Relaxed structures from a DFT study of Ti on Si's site at the 30° Shockley partial in Si (Fd-3m)

They can include metastable forms and reference structures, such as a clean host or a free molecule. Learned potentials proposed many of the starting structures, and made any amorphous part.

The defect in the dipole's cell (Si575Ti, charge -2, net moment 1.1 μB), relaxed in r2SCAN:
576
Lattice="20.5541 -18.8822 0.9265 19.5229 18.8822 -0.7957 0 0 15.3992" pbc="T T T"
Si 11.988 9.03 -0.318
Si 27.568 9.82 -0.26
Si 16.496 5.888 -0.153
Si 25.386 6.666 -0.165
Si 25.363 9.016 -0.181
Si 14.228 9.812 -0.208
Si 14.249 12.18 -0.191
Si 16.55 3.531 -0.082
Si 23.233 3.527 -0.059
Si 23.174 5.88 -0.12
Si 18.722 6.667 -0.123
Si 18.703 9.024 -0.142
Si 20.927 9.806 -0.135
Si 20.936 12.163 -0.11
Si 23.156 12.948 -0.133
Si 16.493 12.953 -0.123
Si 16.55 15.313 -0.056
Si 23.192 15.304 -0.068
Si 21.024 2.739 -0.039
Si 18.793 16.104 -0.025
Si 12.383 -0.413 0.148
Si 18.925 -0.398 0.092
Si 14.554 0.388 0.078
Si 21.132 0.385 0.079
Si 28.001 0.423 0.101
Si 19.056 -2.75 0.191
Si 12.427 -2.78 0.273
Si 25.787 -2.726 0.278
Si 28.086 -6.661 0.411
Si 10.289 -6.035 0.438
Si 10.287 -3.726 0.439
Si 30.315 -5.833 0.509
Si 30.328 -3.446 0.467
Si 8.049 -6.729 0.558
Si 5.877 -2.773 0.671
Si 32.607 -2.738 0.745
Si 5.952 -0.392 0.847
Si 3.787 0.408 0.936
Si 32.664 -0.388 0.988
Si 39.53 -0.409 1.069
Si 37.332 0.395 1.104
Si 4.063 2.763 1.16
Si 6.332 3.529 1.244
Si 6.377 5.894 1.321
Si 33.074 3.615 1.399
Si 30.868 2.853 1.506
Si 33.14 5.95 1.464
Si 8.626 6.649 1.519
Si 28.707 6.703 1.618
Si 28.691 9.044 1.637
Si 10.872 9.844 1.58
Si 9.189 -0.624 1.72
Si 10.951 2.693 1.68
Si 13.133 5.879 1.68
Si 26.51 5.884 1.747
Si 15.352 9.031 1.73
Si 13.174 3.517 1.764
Si 26.566 3.53 1.809
Si 19.841 5.879 1.811
Si 15.364 6.669 1.756
Si 22.059 6.662 1.803
Si 22.036 9.015 1.786
Si 17.585 9.809 1.779
Si 24.253 9.797 1.752
Si 24.253 12.146 1.774
Si 17.601 12.169 1.804
Si 19.832 12.952 1.823
Si 17.681 2.742 1.865
Si 24.363 2.741 1.864
Si 19.898 3.525 1.873
Si 19.882 15.31 1.892
Si 22.11 16.105 1.88
Si 15.604 -0.402 2.049
Si 22.293 -0.399 1.991
Si 11.249 0.368 2.044
Si 17.809 0.39 2.012
Si 24.504 0.387 1.964
Si 17.952 -16.117 2.082
Si 20.181 -15.321 2.073
Si 20.237 -12.963 2.148
Si 20.189 -3.533 2.122
Si 15.732 -2.755 2.137
Si 22.407 -2.751 2.131
Si 29.209 -0.243 2.114
Si 22.469 -12.177 2.168
Si 15.822 -12.149 2.193
Si 15.827 -9.803 2.227
Si 22.491 -9.815 2.201
Si 18.042 -9.022 2.193
Si 24.725 -9.031 2.249
Si 18.023 -6.67 2.185
Si 24.725 -6.665 2.232
Si 13.574 -5.908 2.247
Si 20.24 -5.887 2.177
Si 13.533 -3.555 2.199
Si 26.949 -3.489 2.233
Si 11.388 -9.067 2.348
Si 26.956 -5.862 2.309
Si 9.172 -2.884 2.33
Si 29.172 -2.62 2.328
Si 29.198 -9.851 2.404
Si 11.378 -6.729 2.373
Si 31.437 -6.656 2.467
Si 6.942 -5.956 2.5
Si 6.962 -3.617 2.546
Si 33.684 -5.892 2.646
Si 33.715 -3.522 2.699
Si 7.256 0.365 2.696
Si 35.984 -2.781 2.798
Ti 31.482 0.839 2.768
Si 2.715 -0.408 2.854
Si 0.524 0.398 2.9
Si 36.192 -0.419 3.003
Si 34.012 0.397 3.036
Si 7.479 2.705 3.152
Si 34.152 2.787 3.294
Si 32.024 6.704 3.413
Si 9.75 3.433 3.537
Si 29.818 3.632 3.5
Si 9.752 5.825 3.477
Si 29.799 5.96 3.54
Si 11.988 9.031 3.531
Si 11.987 6.651 3.578
Si 14.225 9.819 3.641
Si 27.581 9.81 3.583
Si 14.318 2.734 3.729
Si 27.664 2.739 3.742
Si 16.492 5.882 3.697
Si 23.183 5.879 3.726
Si 18.719 6.664 3.726
Si 25.395 6.668 3.676
Si 18.703 9.022 3.706
Si 25.369 9.019 3.665
Si 20.928 9.806 3.713
Si 14.241 12.19 3.658
Si 20.942 12.163 3.737
Si 23.165 12.949 3.714
Si 16.485 12.958 3.728
Si 21.03 2.739 3.806
Si 16.544 3.525 3.769
Si 23.239 3.524 3.783
Si 16.535 15.318 3.8
Si 23.214 15.307 3.776
Si 18.777 16.107 3.827
Si 18.963 -0.398 3.928
Si 25.559 -0.389 3.935
Si 21.169 0.386 3.91
Si 27.757 0.37 3.868
Si 21.271 -16.116 3.989
Si 16.858 -15.316 4.027
Si 23.514 -15.322 4.018
Si 19.063 -2.751 4.037
Si 14.447 0.385 3.956
Si 16.906 -12.959 4.103
Si 23.575 -12.963 4.095
Si 19.129 -12.176 4.082
Si 19.144 -9.818 4.115
Si 21.369 -9.035 4.122
Si 21.355 -6.678 4.11
Si 16.906 -5.894 4.111
Si 23.58 -5.897 4.139
Si 16.855 -3.542 4.06
Si 23.536 -3.54 4.076
Si 12.421 -2.776 4.129
Si 25.754 -2.74 4.113
Si 12.234 -0.43 4.052
Si 25.818 -12.188 4.162
Si 12.506 -9.845 4.242
Si 25.844 -9.82 4.187
Si 14.711 -9.035 4.164
Si 14.696 -6.685 4.16
Si 28.083 -9.036 4.302
Si 28.09 -6.657 4.258
Si 10.246 -5.915 4.293
Si 10.229 -3.554 4.302
Si 30.325 -3.445 4.294
Si 8.047 -6.726 4.406
Si 30.326 -5.832 4.361
Si 5.918 -2.793 4.512
Si 32.605 -2.73 4.638
Si 6.132 -0.431 4.634
Si 3.924 0.391 4.739
Si 39.46 -0.404 4.926
Si 32.9 -0.403 5.02
Si 37.254 0.399 4.981
Si 4.082 2.755 4.998
Si 6.346 3.52 5.076
Si 30.804 0.536 5.212
Si 6.386 5.888 5.161
Si 33.109 3.607 5.264
Si 33.125 5.946 5.323
Si 30.907 2.846 5.417
Si 8.631 6.648 5.364
Si 10.873 9.845 5.431
Si 10.925 2.679 5.546
Si 13.125 5.868 5.532
Si 28.7 6.707 5.489
Si 28.688 9.047 5.497
Si 13.16 3.501 5.617
Si 26.543 3.539 5.649
Si 26.501 5.892 5.601
Si 15.359 6.661 5.605
Si 22.061 6.661 5.648
Si 15.35 9.025 5.575
Si 22.036 9.013 5.633
Si 17.585 9.806 5.625
Si 24.252 9.794 5.599
Si 24.25 12.143 5.626
Si 17.604 12.166 5.647
Si 17.685 2.742 5.71
Si 24.344 2.742 5.721
Si 19.901 3.524 5.719
Si 19.844 5.879 5.657
Si 19.836 12.952 5.667
Si 19.889 15.31 5.731
Si 22.118 16.107 5.717
Si 17.833 0.39 5.833
Si 24.45 0.389 5.848
Si 17.934 -16.117 5.937
Si 20.168 -15.323 5.924
Si 15.637 -0.403 5.854
Si 22.254 -0.402 5.869
Si 28.825 -0.418 5.853
Si 20.229 -12.965 5.999
Si 15.816 -12.162 6.047
Si 22.46 -12.179 6.02
Si 18.037 -9.029 6.046
Si 18.017 -6.676 6.039
Si 20.234 -5.893 6.029
Si 13.539 -3.558 6.046
Si 20.181 -3.538 5.975
Si 15.737 -2.756 5.978
Si 22.398 -2.755 5.982
Si 11.1 0.348 5.993
Si 15.82 -9.812 6.08
Si 22.483 -9.82 6.051
Si 24.716 -9.041 6.1
Si 24.707 -6.681 6.08
Si 13.578 -5.911 6.088
Si 26.896 -3.532 6.077
Si 11.387 -9.071 6.171
Si 11.381 -6.734 6.173
Si 26.937 -5.893 6.156
Si 29.129 -2.734 6.169
Si 29.2 -9.851 6.252
Si 31.441 -6.655 6.32
Si 9.147 -2.872 6.307
Si 6.936 -5.959 6.352
Si 6.946 -3.622 6.423
Si 33.686 -5.892 6.507
Si 33.725 -3.521 6.577
Si 2.764 -0.404 6.642
Si 7.099 0.395 6.646
Si 35.989 -2.763 6.663
Si 0.566 0.397 6.697
Si 36.156 -0.399 6.915
Si 9.149 -0.62 6.962
Si 33.952 0.429 6.996
Si 7.451 2.725 7.02
Si 34.157 2.788 7.161
Si 9.746 5.831 7.33
Si 32.018 6.719 7.271
Si 9.736 3.443 7.393
Si 29.825 3.581 7.393
Si 29.81 5.93 7.398
Si 11.985 6.65 7.428
Si 11.99 9.029 7.38
Si 27.567 9.821 7.428
Si 16.499 5.884 7.543
Si 25.383 6.669 7.528
Si 25.361 9.018 7.516
Si 14.23 9.811 7.489
Si 14.254 12.179 7.504
Si 14.332 2.734 7.575
Si 27.645 2.763 7.581
Si 16.552 3.529 7.615
Si 23.225 3.527 7.637
Si 23.172 5.88 7.578
Si 18.724 6.665 7.574
Si 18.704 9.022 7.554
Si 20.928 9.804 7.561
Si 20.937 12.162 7.586
Si 23.157 12.947 7.563
Si 16.498 12.953 7.573
Si 16.558 15.313 7.642
Si 23.193 15.304 7.627
Si 21.018 2.739 7.66
Si 18.801 16.105 7.673
Si 21.281 -16.117 7.828
Si 12.386 -0.413 7.848
Si 18.92 -0.399 7.791
Si 25.573 -0.4 7.787
Si 14.559 0.387 7.777
Si 21.124 0.385 7.776
Si 27.761 0.41 7.754
Si 16.858 -15.317 7.891
Si 23.524 -15.326 7.856
Si 23.579 -12.967 7.938
Si 19.129 -12.176 7.934
Si 16.847 -3.539 7.913
Si 23.527 -3.541 7.928
Si 19.055 -2.753 7.889
Si 16.906 -12.96 7.958
Si 25.823 -12.196 8.007
Si 19.145 -9.819 7.966
Si 25.844 -9.827 8.035
Si 14.706 -9.034 8.015
Si 21.369 -9.035 7.973
Si 14.685 -6.684 8.012
Si 21.354 -6.678 7.961
Si 16.897 -5.893 7.963
Si 23.579 -5.898 7.991
Si 12.428 -2.78 7.971
Si 25.749 -2.751 7.971
Si 12.49 -9.817 8.095
Si 28.084 -6.663 8.11
Si 10.289 -6.035 8.135
Si 10.288 -3.726 8.138
Si 28.083 -9.042 8.152
Si 30.321 -5.841 8.213
Si 30.321 -3.452 8.163
Si 8.049 -6.729 8.252
Si 5.877 -2.772 8.365
Si 32.593 -2.711 8.505
Si 5.954 -0.391 8.537
Si 3.789 0.409 8.624
Si 39.558 -0.41 8.754
Si 37.37 0.395 8.797
Si 32.811 -0.364 8.932
Si 4.063 2.764 8.857
Si 6.333 3.529 8.941
Si 6.378 5.893 9.02
Si 33.108 3.609 9.127
Si 33.128 5.948 9.173
Si 8.627 6.648 9.218
Si 30.898 2.876 9.34
Si 28.688 6.735 9.318
Si 28.682 9.069 9.335
Si 10.875 9.839 9.28
Si 9.187 -0.623 9.417
Si 10.951 2.693 9.379
Si 13.134 5.878 9.378
Si 26.497 5.899 9.449
Si 15.356 9.023 9.424
Si 24.251 9.799 9.45
Si 13.175 3.515 9.463
Si 26.541 3.546 9.508
Si 19.84 5.88 9.51
Si 15.367 6.663 9.452
Si 22.058 6.662 9.503
Si 22.035 9.016 9.485
Si 17.588 9.806 9.476
Si 24.252 12.148 9.472
Si 17.607 12.165 9.499
Si 19.837 12.95 9.52
Si 17.68 2.742 9.565
Si 24.342 2.745 9.568
Si 19.896 3.525 9.574
Si 19.891 15.307 9.589
Si 22.116 16.105 9.577
Si 22.256 -0.401 9.708
Si 28.819 -0.379 9.712
Si 11.248 0.367 9.742
Si 17.813 0.39 9.717
Si 24.451 0.391 9.692
Si 17.965 -16.118 9.784
Si 20.189 -15.32 9.771
Si 20.24 -12.963 9.847
Si 20.181 -3.538 9.825
Si 15.733 -2.754 9.837
Si 22.396 -2.755 9.836
Si 15.606 -0.401 9.751
Si 15.818 -12.159 9.9
Si 22.469 -12.18 9.867
Si 15.822 -9.81 9.929
Si 22.487 -9.82 9.9
Si 18.038 -9.028 9.895
Si 24.72 -9.041 9.949
Si 18.018 -6.675 9.886
Si 24.709 -6.679 9.931
Si 13.574 -5.905 9.946
Si 20.234 -5.892 9.879
Si 13.534 -3.553 9.898
Si 26.899 -3.527 9.935
Si 11.386 -9.061 10.049
Si 26.94 -5.89 10.01
Si 9.171 -2.883 10.028
Si 29.124 -2.708 10.024
Si 30.89 0.616 9.96
Si 29.199 -9.852 10.104
Si 11.377 -6.723 10.073
Si 31.447 -6.661 10.167
Si 6.939 -5.952 10.194
Si 6.96 -3.614 10.242
Si 33.697 -5.904 10.346
Si 33.742 -3.538 10.41
Si 7.251 0.364 10.394
Si 36.012 -2.774 10.499
Si 2.734 -0.409 10.546
Si 0.551 0.398 10.589
Si 36.295 -0.419 10.709
Si 34.129 0.383 10.776
Si 7.477 2.704 10.851
Si 34.198 2.762 10.995
Si 32.027 6.718 11.121
Si 9.749 3.432 11.236
Si 29.792 3.721 11.232
Si 9.752 5.823 11.177
Si 29.785 6.031 11.242
Si 11.99 9.027 11.232
Si 11.987 6.647 11.277
Si 14.231 9.804 11.336
Si 27.572 9.831 11.28
Si 14.318 2.735 11.43
Si 27.654 2.771 11.433
Si 16.492 5.883 11.397
Si 23.178 5.882 11.429
Si 18.719 6.665 11.427
Si 25.388 6.675 11.382
Si 18.703 9.022 11.406
Si 25.364 9.026 11.367
Si 20.928 9.806 11.413
Si 14.255 12.168 11.351
Si 20.943 12.164 11.438
Si 16.495 12.949 11.425
Si 23.166 12.95 11.414
Si 21.025 2.741 11.51
Si 16.544 3.525 11.47
Si 23.232 3.528 11.49
Si 16.553 15.308 11.496
Si 23.215 15.308 11.477
Si 18.792 16.104 11.524
Si 18.962 -0.396 11.64
Si 21.167 0.389 11.635
Si 27.714 0.406 11.617
Si 21.28 -16.116 11.687
Si 16.882 -15.316 11.732
Si 23.52 -15.321 11.717
Si 19.063 -2.75 11.741
Si 25.537 -0.393 11.651
Si 14.445 0.386 11.656
Si 16.917 -12.959 11.805
Si 23.578 -12.962 11.795
Si 19.137 -12.173 11.782
Si 19.148 -9.816 11.816
Si 21.372 -9.033 11.823
Si 21.355 -6.676 11.811
Si 16.908 -5.892 11.813
Si 23.58 -5.896 11.842
Si 16.855 -3.539 11.762
Si 23.531 -3.539 11.781
Si 12.421 -2.774 11.828
Si 25.752 -2.743 11.828
Si 12.232 -0.429 11.752
Si 25.82 -12.187 11.862
Si 12.509 -9.832 11.944
Si 25.846 -9.819 11.887
Si 14.714 -9.028 11.865
Si 14.697 -6.679 11.86
Si 28.085 -9.037 12.003
Si 28.093 -6.658 11.959
Si 10.245 -5.91 11.993
Si 10.228 -3.549 12.002
Si 30.344 -3.449 12.003
Si 8.041 -6.711 12.104
Si 30.331 -5.838 12.056
Si 5.919 -2.794 12.213
Si 32.635 -2.735 12.333
Si 6.131 -0.431 12.337
Si 3.922 0.39 12.444
Si 30.953 0.609 12.429
Si 39.521 -0.41 12.625
Si 33.018 -0.402 12.682
Si 37.341 0.396 12.675
Si 4.083 2.755 12.7
Si 6.346 3.518 12.777
Si 33.141 3.608 12.949
Si 6.386 5.887 12.862
Si 33.142 5.948 13.019
Si 30.937 2.872 13.054
Si 8.631 6.647 13.064
Si 10.873 9.843 13.129
Si 10.923 2.679 13.246
Si 13.124 5.868 13.233
Si 28.685 6.752 13.19
Si 28.68 9.081 13.194
Si 13.159 3.501 13.318
Si 26.5 5.898 13.303
Si 15.359 6.661 13.306
Si 15.351 9.024 13.278
Si 22.035 9.015 13.336
Si 17.585 9.805 13.327
Si 24.251 9.796 13.303
Si 24.248 12.145 13.329
Si 17.684 2.744 13.413
Si 24.35 2.743 13.422
Si 19.901 3.527 13.423
Si 26.546 3.542 13.361
Si 19.842 5.881 13.359
Si 22.059 6.663 13.352
Si 17.605 12.165 13.351
Si 19.836 12.951 13.37
Si 19.891 15.309 13.435
Si 22.12 16.106 13.42
Si 29.021 -0.335 13.473
Si 17.828 0.392 13.539
Si 17.958 -16.117 13.641
Si 20.183 -15.318 13.626
Si 15.633 -0.401 13.556
Si 22.285 -0.396 13.587
Si 24.495 0.393 13.592
Si 20.239 -12.96 13.7
Si 15.827 -12.153 13.744
Si 22.468 -12.172 13.72
Si 18.042 -9.023 13.746
Si 18.021 -6.671 13.74
Si 20.239 -5.887 13.732
Si 13.539 -3.555 13.746
Si 20.187 -3.533 13.678
Si 15.736 -2.754 13.679
Si 22.405 -2.75 13.691
Si 11.097 0.348 13.693
Si 15.826 -9.805 13.779
Si 22.491 -9.812 13.751
Si 24.724 -9.03 13.801
Si 24.721 -6.666 13.78
Si 13.579 -5.906 13.788
Si 26.931 -3.502 13.782
Si 11.387 -9.061 13.871
Si 11.381 -6.726 13.872
Si 26.955 -5.872 13.856
Si 29.168 -2.681 13.86
Si 29.2 -9.853 13.953
Si 31.441 -6.657 14.021
Si 9.146 -2.872 14.009
Si 6.935 -5.958 14.058
Si 6.944 -3.621 14.127
Si 33.697 -5.92 14.19
Si 33.742 -3.565 14.256
Si 35.999 -2.776 14.349
Si 2.768 -0.405 14.356
Si 0.571 0.396 14.417
Si 7.095 0.393 14.35
Si 36.217 -0.415 14.569
Si 9.146 -0.62 14.664
Si 34.036 0.396 14.67
Si 7.45 2.724 14.722
Si 34.163 2.764 14.858
Si 29.824 3.615 15.014
Si 9.745 5.83 15.031
Si 32.031 6.726 14.963
Si 9.735 3.442 15.093
Si 29.819 5.952 15.06
Si 11.983 6.651 15.129
Si 14.33 2.735 15.276
Si 27.675 2.753 15.273
Si 21.284 -16.117 15.533
Si 25.74 -0.37 15.492
Si 16.856 -15.317 15.583
Si 23.526 -15.326 15.559
Si 23.58 -12.966 15.639
Si 19.134 -12.172 15.632
Si 16.848 -3.536 15.612
Si 23.557 -3.521 15.628
Si 16.912 -12.959 15.655
Si 25.823 -12.195 15.707
Si 19.151 -9.814 15.666
Si 25.846 -9.825 15.735
Si 14.71 -9.028 15.713
Si 21.376 -9.027 15.673
Si 14.688 -6.68 15.711
Si 21.367 -6.668 15.661
Si 16.899 -5.889 15.663
Si 23.595 -5.882 15.691
Si 12.496 -9.813 15.79
Si 28.082 -9.04 15.851
